Relaxed structures: Fm-3m Al(111) on P-3m1 PtTe2(0001)

19 cells of Al(111) on 9 of PtTe2(0001), with [5-3-2] along [11-20]; the film is strained by −1.1% and −1.1% in the plane and +1.0% along its normal. The learned potential PET-MAD placed the film on the substrate, for up to three pairs of terminations. DFT then relaxed up to 6 Å on each side of the interface, with the rest of the substrate held and the rest of the film rigid, and the same atoms of each slab alone.

The interface (Al114Pt27Te54), relaxed in r2SCAN+rVV10:
195
Lattice="12.1273 0 0 -6.0636 10.5025 0 0 0 40.96" pbc="T T F"
Te 2.017 1.163 6.63
Te 6.059 1.163 6.63
Te 10.102 1.163 6.63
Te -0.004 4.663 6.63
Te 4.038 4.663 6.63
Te 8.081 4.663 6.63
Te -2.026 8.164 6.63
Te 2.017 8.164 6.63
Te 6.059 8.164 6.63
Pt 2.018 3.496 8.012
Pt 6.06 3.496 8.012
Pt 10.103 3.496 8.012
Pt -0.003 6.997 8.012
Pt 4.039 6.997 8.012
Pt 8.082 6.997 8.012
Pt -2.025 10.498 8.012
Pt 2.018 10.498 8.012
Pt 6.06 10.498 8.012
Te -0.004 2.33 9.371
Te 4.038 2.33 9.371
Te 8.08 2.33 9.371
Te -2.026 5.831 9.371
Te 2.017 5.831 9.371
Te 6.059 5.831 9.371
Te -4.047 9.332 9.371
Te -0.004 9.332 9.371
Te 4.038 9.332 9.371
Te 2.021 1.167 12.021
Te 6.064 1.167 12.021
Te 10.106 1.167 12.021
Te 0 4.668 12.021
Te 4.042 4.668 12.021
Te 8.085 4.668 12.021
Te -2.021 8.169 12.021
Te 2.021 8.169 12.021
Te 6.064 8.169 12.021
Pt 0 0 13.383
Pt 4.042 0 13.383
Pt 8.085 0 13.383
Pt -2.021 3.501 13.383
Pt 2.021 3.501 13.383
Pt 6.064 3.501 13.383
Pt -4.042 7.002 13.383
Pt 0 7.002 13.383
Pt 4.042 7.002 13.383
Te 0 2.334 14.746
Te 4.042 2.334 14.746
Te 8.085 2.334 14.746
Te -2.021 5.835 14.746
Te 2.021 5.835 14.746
Te 6.064 5.835 14.746
Te -4.042 9.336 14.746
Te 0 9.336 14.746
Te 4.042 9.336 14.746
Te 0.003 4.674 17.248
Te 2.02 1.155 17.284
Te 6.079 1.162 17.295
Te 10.086 1.17 17.284
Te 4.057 4.658 17.264
Te 8.08 4.658 17.291
Te -2.017 8.184 17.302
Te 2.027 8.188 17.28
Te 6.066 8.178 17.309
Pt -0.001 0.011 18.629
Pt 8.09 0.01 18.638
Pt 2.03 3.497 18.61
Pt 6.07 3.491 18.628
Pt 10.094 3.492 18.614
Pt 0.002 7.003 18.62
Pt 4.042 7.013 18.62
Pt 8.078 6.997 18.634
Pt -1.997 10.497 18.636
Te 0.006 2.334 20
Te 4.074 2.315 20.024
Te -2.046 5.801 20.022
Te 2.022 5.839 19.96
Te 8.072 2.323 20.137
Te 6.035 5.839 20.072
Te -4.003 9.328 20.115
Te 0.046 9.311 20.106
Te 4.054 9.38 20.092
Al 9.915 0.043 22.723
Al 7.351 1.102 22.743
Al 0.03 1.665 22.726
Al 4.826 2.225 22.73
Al 4.486 4.98 22.747
Al -2.85 5.531 22.72
Al 1.945 6.09 22.717
Al 6.745 6.663 22.738
Al -3.143 8.293 22.731
Al 1.636 8.845 22.728
Al 2.571 0.583 22.757
Al 9.617 2.789 22.771
Al 2.253 3.336 22.845
Al 7.044 3.893 22.783
Al -0.285 4.445 22.781
Al -0.6 7.199 22.821
Al 4.178 7.74 22.778
Al 6.398 9.408 22.765
Al -0.955 9.975 22.754
Al 11.52 0.195 25.124
Al 4.179 0.75 25.127
Al 8.965 1.295 25.111
Al 1.626 1.846 25.136
Al 6.419 2.405 25.121
Al -0.926 2.956 25.118
Al 3.869 3.51 25.128
Al 8.654 4.065 25.131
Al 1.31 4.624 25.141
Al 6.098 5.171 25.103
Al -1.244 5.719 25.118
Al 3.548 6.272 25.123
Al -3.795 6.829 25.123
Al 0.993 7.381 25.131
Al 5.778 7.931 25.132
Al -1.565 8.492 25.135
Al 3.224 9.044 25.099
Al -4.116 9.588 25.088
Al 0.673 10.14 25.104
Al 0.993 0.388 27.437
Al 5.78 0.941 27.437
Al 10.567 1.494 27.437
Al 3.227 2.046 27.437
Al 8.014 2.599 27.437
Al 0.673 3.152 27.437
Al 5.46 3.705 27.437
Al -1.88 4.257 27.437
Al 2.907 4.81 27.437
Al 7.694 5.363 27.437
Al 0.354 5.916 27.437
Al 5.141 6.468 27.437
Al -2.199 7.021 27.437
Al 2.588 7.574 27.437
Al 7.375 8.127 27.437
Al 0.035 8.68 27.437
Al 4.822 9.232 27.437
Al -2.518 9.785 27.437
Al 2.269 10.338 27.437
Al 9.928 0.019 29.757
Al 2.588 0.572 29.757
Al 7.375 1.125 29.757
Al 0.035 1.678 29.757
Al 4.822 2.231 29.757
Al 9.609 2.783 29.757
Al 2.269 3.336 29.757
Al 7.056 3.889 29.757
Al -0.284 4.442 29.757
Al 4.503 4.994 29.757
Al -2.837 5.547 29.757
Al 1.95 6.1 29.757
Al 6.737 6.653 29.757
Al -0.603 7.206 29.757
Al 4.184 7.758 29.757
Al -3.156 8.311 29.757
Al 1.631 8.864 29.757
Al 6.418 9.416 29.757
Al -0.922 9.969 29.757
Al 11.53 0.2 32.07
Al 4.19 0.753 32.07
Al 8.977 1.305 32.07
Al 1.637 1.858 32.07
Al 6.424 2.411 32.07
Al -0.917 2.964 32.07
Al 3.871 3.516 32.07
Al 8.658 4.069 32.07
Al 1.317 4.622 32.07
Al 6.104 5.175 32.07
Al -1.236 5.728 32.07
Al 3.551 6.28 32.07
Al -3.789 6.833 32.07
Al 0.998 7.386 32.07
Al 5.785 7.939 32.07
Al -1.555 8.491 32.07
Al 3.232 9.044 32.07
Al -4.108 9.597 32.07
Al 0.679 10.15 32.07
Al 1.001 0.38 34.404
Al 5.788 0.933 34.404
Al 10.575 1.485 34.404
Al 3.235 2.038 34.404
Al 8.022 2.591 34.404
Al 0.682 3.144 34.404
Al 5.469 3.697 34.404
Al -1.872 4.249 34.404
Al 2.916 4.802 34.404
Al 7.703 5.355 34.404
Al 0.362 5.907 34.404
Al 5.15 6.46 34.404
Al -2.191 7.013 34.404
Al 2.596 7.566 34.404
Al 7.384 8.119 34.404
Al 0.043 8.671 34.404
Al 4.83 9.224 34.404
Al -2.51 9.777 34.404
Al 2.277 10.33 34.404

The strained slab of Fm-3m Al(111) alone (Al114), relaxed in r2SCAN+rVV10:
114
Lattice="12.1273 0 0 -6.0636 10.5025 0 0 0 25.6" pbc="T T F"
Al 9.918 0.005 6.972
Al 2.578 0.558 6.972
Al 7.365 1.111 6.972
Al 0.025 1.663 6.972
Al 4.812 2.216 6.972
Al 9.599 2.769 6.972
Al 2.259 3.322 6.972
Al 7.046 3.874 6.972
Al -0.295 4.427 6.972
Al 4.492 4.98 6.972
Al -2.848 5.533 6.972
Al 1.939 6.085 6.972
Al 6.726 6.638 6.972
Al -0.614 7.191 6.972
Al 4.173 7.744 6.972
Al -3.167 8.297 6.972
Al 1.62 8.849 6.972
Al 6.407 9.402 6.972
Al -0.933 9.955 6.972
Al 11.52 0.19 9.329
Al 4.18 0.743 9.329
Al 8.967 1.295 9.329
Al 1.627 1.848 9.329
Al 6.414 2.401 9.329
Al -0.927 2.954 9.329
Al 3.861 3.506 9.329
Al 8.648 4.059 9.329
Al 1.308 4.612 9.329
Al 6.095 5.165 9.329
Al -1.246 5.717 9.329
Al 3.541 6.27 9.329
Al -3.799 6.823 9.329
Al 0.988 7.376 9.329
Al 5.775 7.929 9.329
Al -1.565 8.481 9.329
Al 3.222 9.034 9.329
Al -4.118 9.587 9.329
Al 0.669 10.139 9.329
Al 0.991 0.379 11.639
Al 5.779 0.932 11.639
Al 10.566 1.485 11.639
Al 3.225 2.038 11.639
Al 8.013 2.59 11.639
Al 0.672 3.143 11.639
Al 5.459 3.696 11.639
Al -1.881 4.249 11.639
Al 2.906 4.801 11.639
Al 7.693 5.354 11.639
Al 0.353 5.907 11.639
Al 5.14 6.46 11.639
Al -2.2 7.012 11.639
Al 2.587 7.565 11.639
Al 7.374 8.118 11.639
Al 0.034 8.671 11.639
Al 4.821 9.223 11.639
Al -2.519 9.776 11.639
Al 2.268 10.329 11.639
Al 9.927 0.011 13.96
Al 2.587 0.564 13.96
Al 7.374 1.116 13.96
Al 0.034 1.669 13.96
Al 4.821 2.222 13.96
Al 9.608 2.775 13.96
Al 2.268 3.327 13.96
Al 7.055 3.88 13.96
Al -0.285 4.433 13.96
Al 4.502 4.986 13.96
Al -2.838 5.538 13.96
Al 1.949 6.091 13.96
Al 6.736 6.644 13.96
Al -0.604 7.197 13.96
Al 4.183 7.749 13.96
Al -3.157 8.302 13.96
Al 1.63 8.855 13.96
Al 6.417 9.408 13.96
Al -0.923 9.96 13.96
Al 11.529 0.191 16.273
Al 4.189 0.744 16.273
Al 8.976 1.297 16.273
Al 1.635 1.849 16.273
Al 6.423 2.402 16.273
Al -0.918 2.955 16.273
Al 3.869 3.508 16.273
Al 8.657 4.06 16.273
Al 1.316 4.613 16.273
Al 6.103 5.166 16.273
Al -1.237 5.719 16.273
Al 3.55 6.271 16.273
Al -3.79 6.824 16.273
Al 0.997 7.377 16.273
Al 5.784 7.93 16.273
Al -1.556 8.482 16.273
Al 3.231 9.035 16.273
Al -4.109 9.588 16.273
Al 0.678 10.141 16.273
Al 1 0.371 18.607
Al 5.787 0.924 18.607
Al 10.574 1.477 18.607
Al 3.234 2.029 18.607
Al 8.021 2.582 18.607
Al 0.681 3.135 18.607
Al 5.468 3.688 18.607
Al -1.873 4.24 18.607
Al 2.914 4.793 18.607
Al 7.702 5.346 18.607
Al 0.361 5.899 18.607
Al 5.148 6.452 18.607
Al -2.192 7.004 18.607
Al 2.595 7.557 18.607
Al 7.382 8.11 18.607
Al 0.042 8.663 18.607
Al 4.829 9.215 18.607
Al -2.511 9.768 18.607
Al 2.276 10.321 18.607
